Relaxed structures: P212121 GeF2(011) on Fm-3m KBr(100)

1 cell of GeF2(011) on 2 of KBr(100), with [100] along [011]; the film is strained by +4.9% and −2.0% in the plane and −1.3% along its normal. The learned potential PET-MAD placed the film on the substrate, for up to three pairs of terminations. DFT then relaxed up to 6 Å on each side of the interface, with the rest of the substrate held and the rest of the film rigid, and the same atoms of each slab alone.

The interface (12 Br, 40 F, 20 Ge and 12 K atoms), relaxed in r2SCAN+rVV10:
84
Lattice="4.6282 0 0 0 9.2563 0 0 0 53.76" pbc="T T F"
Br 0 4.626 7.446
Br 0 9.254 7.446
K 2.315 2.314 7.463
K 2.315 6.942 7.463
K 0.012 0.008 10.717
Br 2.309 2.313 10.727
K 0.012 4.636 10.717
Br 2.309 6.941 10.727
Br 0 0 13.998
K 2.314 2.314 13.998
Br 0 4.628 13.998
K 2.314 6.942 13.998
K 0 0 17.27
Br 2.314 2.314 17.27
K 0 4.628 17.27
Br 2.314 6.942 17.27
K 2.314 2.303 20.538
Br 0.002 4.637 20.547
K 2.319 6.952 20.56
Br 0.003 9.248 20.594
Br 2.294 2.329 23.78
K 4.607 4.518 23.798
Br 2.334 6.936 23.88
K 0.019 0.093 23.955
F 3.522 5.037 26.375
Ge 4.069 6.791 26.379
F 0.127 0.368 26.601
F 3.202 2.432 27.129
Ge 1.748 3.577 27.235
F 2.586 7.344 27.346
Ge 4.075 0.834 28.205
F 0.287 6.352 28.267
F 0.87 2.125 28.425
F 2.39 4.242 28.851
F 1.099 8.752 29.066
Ge 1.692 7.038 29.351
Ge 3.948 4.102 30.491
F 3.172 2.434 30.747
F 0.044 6.969 30.857
F 3.033 9.109 31.306
Ge 1.655 1.073 31.545
F 2.651 4.863 31.576
F 0.335 3.647 32.469
Ge 3.986 7.438 32.528
F 0.789 8.599 32.781
F 2.387 1.56 33.2
F 0.852 6.034 33.285
Ge 1.649 4.377 33.566
Ge 3.964 1.433 34.71
F 3.165 9.042 35.014
F 0.073 4.242 35.104
F 3.086 6.486 35.525
F 2.651 2.172 35.807
Ge 1.655 7.639 35.776
F 0.335 0.956 36.7
Ge 3.986 4.747 36.759
F 0.789 5.909 37.012
F 2.387 8.126 37.431
F 0.852 3.344 37.516
Ge 1.649 1.687 37.797
Ge 3.964 7.999 38.941
F 3.165 6.352 39.245
F 0.073 1.551 39.335
F 3.086 3.795 39.756
Ge 1.655 4.948 40.008
F 2.651 8.738 40.038
F 0.335 7.522 40.931
Ge 3.986 2.057 40.99
F 0.789 3.218 41.243
F 2.364 5.424 41.683
F 0.864 0.658 41.789
Ge 1.632 8.254 42.039
Ge 4.024 5.238 43.199
F 3.355 3.58 43.422
F 0.039 8.121 43.702
F 2.991 0.845 44.121
Ge 1.599 2.182 44.441
F 2.672 5.94 44.426
F 0.431 4.781 45.207
Ge 3.911 8.697 45.302
F 0.687 0.657 45.541
F 2.415 2.668 45.939
F 0.959 7.144 46.142
Ge 1.812 5.533 46.195

The strained slab of P212121 GeF2(011) alone (40 F and 20 Ge atoms), relaxed in r2SCAN+rVV10:
60
Lattice="4.6282 0 0 0 9.2563 0 0 0 33.6" pbc="T T F"
Ge 4.102 6.793 6.899
F 3.268 5.176 6.994
F 0.065 0.358 7.163
F 3.007 2.418 7.543
Ge 1.603 3.62 7.787
F 2.715 7.55 7.875
Ge 3.912 0.876 8.67
F 0.333 6.403 8.678
F 0.688 2.205 8.952
F 2.34 4.181 9.404
F 1.034 8.764 9.658
Ge 1.697 7.097 9.874
Ge 3.937 4.068 11.016
F 3.186 2.398 11.309
F 0.065 6.926 11.386
F 3.032 9.058 11.852
Ge 1.659 1.038 12.084
F 2.656 4.827 12.114
F 0.34 3.611 13.007
Ge 3.991 7.402 13.066
F 0.794 8.563 13.319
F 2.391 1.524 13.738
F 0.857 5.999 13.824
Ge 1.654 4.342 14.104
Ge 3.968 1.398 15.248
F 0.078 4.206 15.642
F 3.169 9.007 15.552
F 3.09 6.45 16.063
F 2.656 2.137 16.346
Ge 1.659 7.603 16.315
F 0.34 0.921 17.238
Ge 3.991 4.712 17.297
F 0.794 5.873 17.55
F 2.391 8.09 17.969
F 0.857 3.308 18.055
Ge 1.654 1.651 18.335
Ge 3.968 7.964 19.479
F 3.169 6.316 19.783
F 0.078 1.516 19.873
F 3.09 3.76 20.294
Ge 1.659 4.913 20.546
F 2.656 8.703 20.577
Ge 3.991 2.021 21.528
F 0.34 7.487 21.469
F 0.794 3.182 21.781
F 2.369 5.388 22.221
F 0.869 0.623 22.327
Ge 1.637 8.218 22.577
Ge 4.029 5.203 23.737
F 3.36 3.545 23.96
F 0.044 8.085 24.24
F 2.996 0.809 24.659
Ge 1.603 2.147 24.979
F 2.677 5.904 24.964
F 0.436 4.745 25.745
Ge 3.915 8.661 25.841
F 0.692 0.621 26.079
F 2.42 2.632 26.477
Ge 1.817 5.498 26.734
F 0.963 7.108 26.68
